Relaxed structures from a DFT study of H2O adsorbed on GaN(0001), with NH2 on three in four of the top Ga atoms and NH3 on the rest

They can include metastable forms and reference structures, such as a clean host or a free molecule. Learned potentials proposed many of the starting structures, and made any amorphous part.

A slab (Ga48H38N60O), relaxed in r2SCAN+rVV10 with the first 57 atoms held:
147
Lattice="11.0056 0 0 -5.5028 9.5311 0 0 0 29" pbc="T T F"
H 1.828 0.011 5
H -0.904 1.588 5
H 1.828 3.165 5
H 7.331 3.188 5
H 4.598 4.766 5
H 7.33 6.342 5
H 1.827 6.365 5
H -0.904 7.942 5
H 1.828 9.52 5
N 7.339 0.003 6.02
N 4.586 1.588 5.954
N 10.085 1.588 6.02
N 1.836 3.18 6.02
N 7.339 3.174 6.02
N -0.917 4.766 5.954
N 4.582 4.766 6.02
N -3.667 6.357 6.02
N 1.836 6.351 6.02
N -0.921 7.942 6.02
N 4.586 7.943 5.954
N -3.667 9.528 6.02
Ga 3.708 0.068 6.603
Ga 0.917 1.588 6.64
Ga 6.341 1.589 6.604
Ga 3.708 3.109 6.603
Ga -1.795 3.245 6.604
Ga 0.839 4.766 6.603
Ga 6.42 4.766 6.64
Ga -1.795 6.286 6.603
Ga 3.708 6.422 6.603
Ga 0.917 7.943 6.64
Ga 6.342 7.943 6.603
Ga 3.708 9.463 6.604
N 3.668 0 8.56
N 9.171 0 8.56
N 0.917 1.589 8.56
N 6.42 1.589 8.56
N -1.834 3.177 8.56
N 3.668 3.177 8.56
N 0.917 4.766 8.56
N 6.42 4.766 8.56
N -1.834 6.354 8.56
N 3.668 6.354 8.56
N -4.586 7.943 8.56
N 0.917 7.943 8.56
Ga 1.834 0 9.198
Ga 7.337 0 9.198
Ga -0.917 1.589 9.198
Ga 4.586 1.589 9.198
Ga 1.834 3.177 9.198
Ga 7.337 3.177 9.198
Ga -0.917 4.766 9.198
Ga 4.586 4.766 9.198
Ga -3.668 6.354 9.198
Ga 1.834 6.354 9.198
Ga -0.917 7.943 9.198
Ga 4.586 7.943 9.198
N 1.835 0.004 11.143
N -0.911 1.587 11.138
N 4.586 1.587 11.147
N 1.832 3.172 11.137
N 7.337 3.183 11.137
N -0.918 4.766 11.146
N 4.592 4.765 11.137
N 1.832 6.36 11.136
N 7.334 6.354 11.144
N -0.915 7.939 11.143
N 4.587 7.944 11.146
N 1.829 9.528 11.137
Ga 9.165 0.006 11.78
Ga 0.917 1.589 11.805
Ga 6.428 1.593 11.781
Ga 3.665 3.182 11.779
Ga 9.171 3.17 11.783
Ga 0.924 4.766 11.778
Ga 6.421 4.766 11.803
Ga 3.666 6.35 11.777
Ga -1.839 6.355 11.791
Ga -4.582 7.947 11.79
Ga 0.916 7.944 11.803
Ga -1.834 9.524 11.789
N 9.157 0.007 13.72
N 0.919 1.588 13.744
N 6.433 1.599 13.721
N 3.666 3.184 13.72
N 9.172 3.163 13.724
N 0.928 4.765 13.716
N 6.422 4.767 13.743
N -1.844 6.349 13.744
N 3.665 6.346 13.715
N 0.915 7.944 13.742
N -4.584 7.953 13.744
N -1.828 9.52 13.741
Ga 4.592 1.594 14.28
Ga -0.908 4.752 14.287
Ga 4.571 7.944 14.283
Ga 1.844 0.014 14.406
Ga 7.325 0.002 14.396
Ga -0.912 1.578 14.397
Ga 1.834 3.179 14.402
Ga 7.343 3.187 14.403
Ga 4.586 4.761 14.388
Ga 1.836 6.355 14.392
Ga 7.322 6.356 14.402
Ga -0.91 7.926 14.405
N 7.171 0.068 16.307
N 1.978 0.164 16.305
N 10.1 1.427 16.311
N 4.65 1.648 16.263
N 1.738 3.207 16.311
N 7.468 3.29 16.314
N -0.852 4.663 16.278
N 4.594 4.779 16.316
N 1.9 6.428 16.306
N 7.12 6.414 16.305
N -0.853 7.726 16.306
N 4.462 7.987 16.276
H -0.004 4.121 16.54
H 5.405 5.369 16.535
H 3.573 7.529 16.549
H 5.487 1.124 16.575
H 1.849 2.235 16.609
H 4.718 2.624 16.564
H -1.717 4.193 16.593
H 3.801 5.35 16.604
H -0.779 5.614 16.648
H 1.005 6.838 16.586
H 4.481 8.984 16.562
H 8.008 0.475 16.715
H 3.79 1.254 16.654
H -0.075 1.882 16.679
H 9.339 1.98 16.698
H 7.334 2.376 16.739
H 2.549 3.666 16.718
H 6.697 3.833 16.69
H 1.853 5.491 16.698
H -3.67 7.327 16.687
H -1.751 7.481 16.703
H 5.248 7.468 16.67
H 1.66 8.654 16.681
H -2.861 9.056 16.724
H 1.113 0.115 16.831
H 7.635 5.72 16.836
H -0.481 8.51 16.83
H 4.639 3.94 18.016
O 4.673 3.357 18.805
H 4.632 3.946 19.561

A slab (Ga48H38N60O), relaxed in r2SCAN+rVV10 with the first 57 atoms held:
147
Lattice="11.0056 0 0 -5.5028 9.5311 0 0 0 29" pbc="T T F"
H 1.828 0.011 5
H -0.904 1.588 5
H 1.828 3.165 5
H 7.331 3.188 5
H 4.598 4.766 5
H 7.33 6.342 5
H 1.827 6.365 5
H -0.904 7.942 5
H 1.828 9.52 5
N 7.339 0.003 6.02
N 4.586 1.588 5.954
N 10.085 1.588 6.02
N 1.836 3.18 6.02
N 7.339 3.174 6.02
N -0.917 4.766 5.954
N 4.582 4.766 6.02
N -3.667 6.357 6.02
N 1.836 6.351 6.02
N -0.921 7.942 6.02
N 4.586 7.943 5.954
N -3.667 9.528 6.02
Ga 3.708 0.068 6.603
Ga 0.917 1.588 6.64
Ga 6.341 1.589 6.604
Ga 3.708 3.109 6.603
Ga -1.795 3.245 6.604
Ga 0.839 4.766 6.603
Ga 6.42 4.766 6.64
Ga -1.795 6.286 6.603
Ga 3.708 6.422 6.603
Ga 0.917 7.943 6.64
Ga 6.342 7.943 6.603
Ga 3.708 9.463 6.604
N 3.668 0 8.56
N 9.171 0 8.56
N 0.917 1.589 8.56
N 6.42 1.589 8.56
N -1.834 3.177 8.56
N 3.668 3.177 8.56
N 0.917 4.766 8.56
N 6.42 4.766 8.56
N -1.834 6.354 8.56
N 3.668 6.354 8.56
N -4.586 7.943 8.56
N 0.917 7.943 8.56
Ga 1.834 0 9.198
Ga 7.337 0 9.198
Ga -0.917 1.589 9.198
Ga 4.586 1.589 9.198
Ga 1.834 3.177 9.198
Ga 7.337 3.177 9.198
Ga -0.917 4.766 9.198
Ga 4.586 4.766 9.198
Ga -3.668 6.354 9.198
Ga 1.834 6.354 9.198
Ga -0.917 7.943 9.198
Ga 4.586 7.943 9.198
N 1.834 0.003 11.144
N -0.913 1.587 11.139
N 4.585 1.586 11.145
N 1.83 3.171 11.136
N 7.337 3.183 11.139
N -0.919 4.766 11.147
N 4.593 4.766 11.136
N 1.832 6.361 11.136
N 7.333 6.354 11.144
N -0.916 7.939 11.143
N 4.587 7.945 11.146
N 1.829 9.528 11.137
Ga 9.164 0.005 11.783
Ga 0.916 1.587 11.804
Ga 6.426 1.591 11.779
Ga 3.665 3.183 11.775
Ga 9.171 3.17 11.784
Ga 0.924 4.767 11.774
Ga 6.422 4.767 11.804
Ga 3.667 6.35 11.777
Ga -1.84 6.356 11.793
Ga -4.582 7.946 11.793
Ga 0.916 7.943 11.804
Ga -1.834 9.525 11.789
N 9.156 0.007 13.726
N 0.915 1.587 13.744
N 6.43 1.597 13.72
N 3.664 3.186 13.712
N 9.175 3.165 13.73
N 0.93 4.768 13.71
N 6.423 4.766 13.744
N 3.666 6.346 13.714
N -1.846 6.35 13.745
N 0.913 7.943 13.743
N -4.584 7.953 13.746
N -1.828 9.523 13.741
Ga 4.59 1.6 14.278
Ga -0.904 4.759 14.285
Ga 4.572 7.942 14.288
Ga 1.843 0.013 14.404
Ga 7.322 0 14.398
Ga 10.093 1.577 14.404
Ga 1.834 3.18 14.387
Ga 7.347 3.186 14.39
Ga 4.585 4.763 14.392
Ga 1.838 6.356 14.392
Ga 7.321 6.354 14.415
Ga -0.913 7.927 14.408
N 7.175 0.075 16.313
N 1.983 0.168 16.307
N 10.091 1.426 16.318
N 4.603 1.672 16.273
N 1.739 3.201 16.299
N 7.37 3.21 16.323
N -0.794 4.67 16.265
N 4.632 4.67 16.306
N 1.906 6.44 16.303
N 7.103 6.43 16.306
N -0.86 7.727 16.307
N 4.456 7.941 16.278
H 4.643 2.67 16.548
H 0.067 4.136 16.51
H 3.559 7.481 16.535
H 5.434 1.155 16.599
H 3.732 1.253 16.615
H 1.834 2.226 16.59
H 7.239 2.246 16.627
H 6.494 3.662 16.589
H -1.615 4.196 16.641
H 5.417 5.27 16.578
H 1.003 6.83 16.585
H 5.241 7.399 16.649
H 4.486 8.924 16.594
H 8.045 0.419 16.71
H -0.097 1.897 16.698
H 9.316 1.955 16.709
H 2.559 3.647 16.698
H 3.829 5.142 16.71
H 1.894 5.509 16.709
H -0.734 5.611 16.662
H -3.711 7.356 16.67
H -1.742 7.428 16.705
H 1.611 8.659 16.677
H -2.877 9.029 16.711
H 1.111 0.118 16.821
H -0.519 8.514 16.846
H 7.591 5.769 16.903
H 7.959 3.938 17.951
O 8.332 4.514 18.657
H 7.748 4.406 19.411

A slab (Ga48H38N60O), relaxed in r2SCAN+rVV10 with the first 57 atoms held:
147
Lattice="11.0056 0 0 -5.5028 9.5311 0 0 0 29" pbc="T T F"
H 1.828 0.011 5
H -0.904 1.588 5
H 1.828 3.165 5
H 7.331 3.188 5
H 4.598 4.766 5
H 7.33 6.342 5
H 1.827 6.365 5
H -0.904 7.942 5
H 1.828 9.52 5
N 7.339 0.003 6.02
N 4.586 1.588 5.954
N 10.085 1.588 6.02
N 1.836 3.18 6.02
N 7.339 3.174 6.02
N -0.917 4.766 5.954
N 4.582 4.766 6.02
N -3.667 6.357 6.02
N 1.836 6.351 6.02
N -0.921 7.942 6.02
N 4.586 7.943 5.954
N -3.667 9.528 6.02
Ga 3.708 0.068 6.603
Ga 0.917 1.588 6.64
Ga 6.341 1.589 6.604
Ga 3.708 3.109 6.603
Ga -1.795 3.245 6.604
Ga 0.839 4.766 6.603
Ga 6.42 4.766 6.64
Ga -1.795 6.286 6.603
Ga 3.708 6.422 6.603
Ga 0.917 7.943 6.64
Ga 6.342 7.943 6.603
Ga 3.708 9.463 6.604
N 3.668 0 8.56
N 9.171 0 8.56
N 0.917 1.589 8.56
N 6.42 1.589 8.56
N -1.834 3.177 8.56
N 3.668 3.177 8.56
N 0.917 4.766 8.56
N 6.42 4.766 8.56
N -1.834 6.354 8.56
N 3.668 6.354 8.56
N -4.586 7.943 8.56
N 0.917 7.943 8.56
Ga 1.834 0 9.198
Ga 7.337 0 9.198
Ga -0.917 1.589 9.198
Ga 4.586 1.589 9.198
Ga 1.834 3.177 9.198
Ga 7.337 3.177 9.198
Ga -0.917 4.766 9.198
Ga 4.586 4.766 9.198
Ga -3.668 6.354 9.198
Ga 1.834 6.354 9.198
Ga -0.917 7.943 9.198
Ga 4.586 7.943 9.198
N 1.835 0.003 11.145
N -0.912 1.586 11.137
N 4.587 1.587 11.146
N 1.831 3.172 11.137
N 7.337 3.183 11.137
N -0.919 4.767 11.147
N 4.592 4.765 11.136
N 1.831 6.359 11.137
N 7.333 6.354 11.143
N -0.914 7.941 11.144
N 4.587 7.944 11.146
N 1.83 9.527 11.137
Ga 9.165 0.005 11.783
Ga 0.916 1.588 11.804
Ga 6.428 1.592 11.78
Ga 3.666 3.182 11.777
Ga 9.171 3.168 11.781
Ga 0.923 4.766 11.779
Ga 6.421 4.766 11.803
Ga 3.666 6.349 11.778
Ga -1.84 6.358 11.789
Ga -4.583 7.947 11.791
Ga 0.917 7.943 11.805
Ga -1.833 9.526 11.791
N 9.159 0.007 13.723
N 0.917 1.587 13.744
N 6.433 1.598 13.72
N 3.664 3.185 13.715
N 9.174 3.161 13.721
N 0.924 4.765 13.72
N 6.422 4.768 13.742
N 3.663 6.345 13.715
N -1.847 6.355 13.741
N 0.916 7.942 13.744
N -4.586 7.954 13.744
N -1.826 9.525 13.744
Ga 4.594 1.601 14.283
Ga -0.915 4.757 14.28
Ga 4.569 7.942 14.287
Ga 1.843 0.013 14.402
Ga 7.326 0.001 14.397
Ga -0.912 1.579 14.405
Ga 1.831 3.18 14.389
Ga 7.345 3.187 14.396
Ga 4.586 4.764 14.392
Ga 1.836 6.354 14.4
Ga 7.319 6.357 14.405
Ga -0.91 7.928 14.405
N 7.191 0.068 16.311
N 1.997 0.158 16.305
N 10.118 1.415 16.314
N 4.688 1.675 16.277
N 1.847 3.165 16.317
N 7.478 3.289 16.307
N -0.902 4.684 16.263
N 4.618 4.675 16.306
N 1.906 6.413 16.311
N 7.118 6.409 16.306
N -0.845 7.737 16.306
N 4.464 7.938 16.278
H 1.953 2.166 16.533
H 4.736 2.674 16.549
H 3.574 7.472 16.542
H 5.541 1.159 16.562
H 2.737 3.567 16.605
H -0.091 4.143 16.574
H -1.774 4.22 16.575
H 5.42 5.246 16.585
H -0.819 5.628 16.648
H 1.01 6.805 16.607
H 5.253 7.402 16.648
H 4.487 8.923 16.591
H 8.049 0.451 16.699
H 3.846 1.254 16.672
H -0.029 1.797 16.698
H 9.4 1.989 16.746
H 7.419 2.362 16.717
H 6.661 3.765 16.68
H 3.829 5.184 16.696
H 1.889 5.474 16.701
H -3.65 7.31 16.703
H -1.73 7.488 16.727
H 1.667 8.652 16.678
H -2.819 9.049 16.685
H 1.142 0.058 16.841
H 7.608 5.694 16.831
H -0.451 8.512 16.828
H 1.054 3.454 18.007
O 0.482 3.614 18.789
H 1.068 3.564 19.548
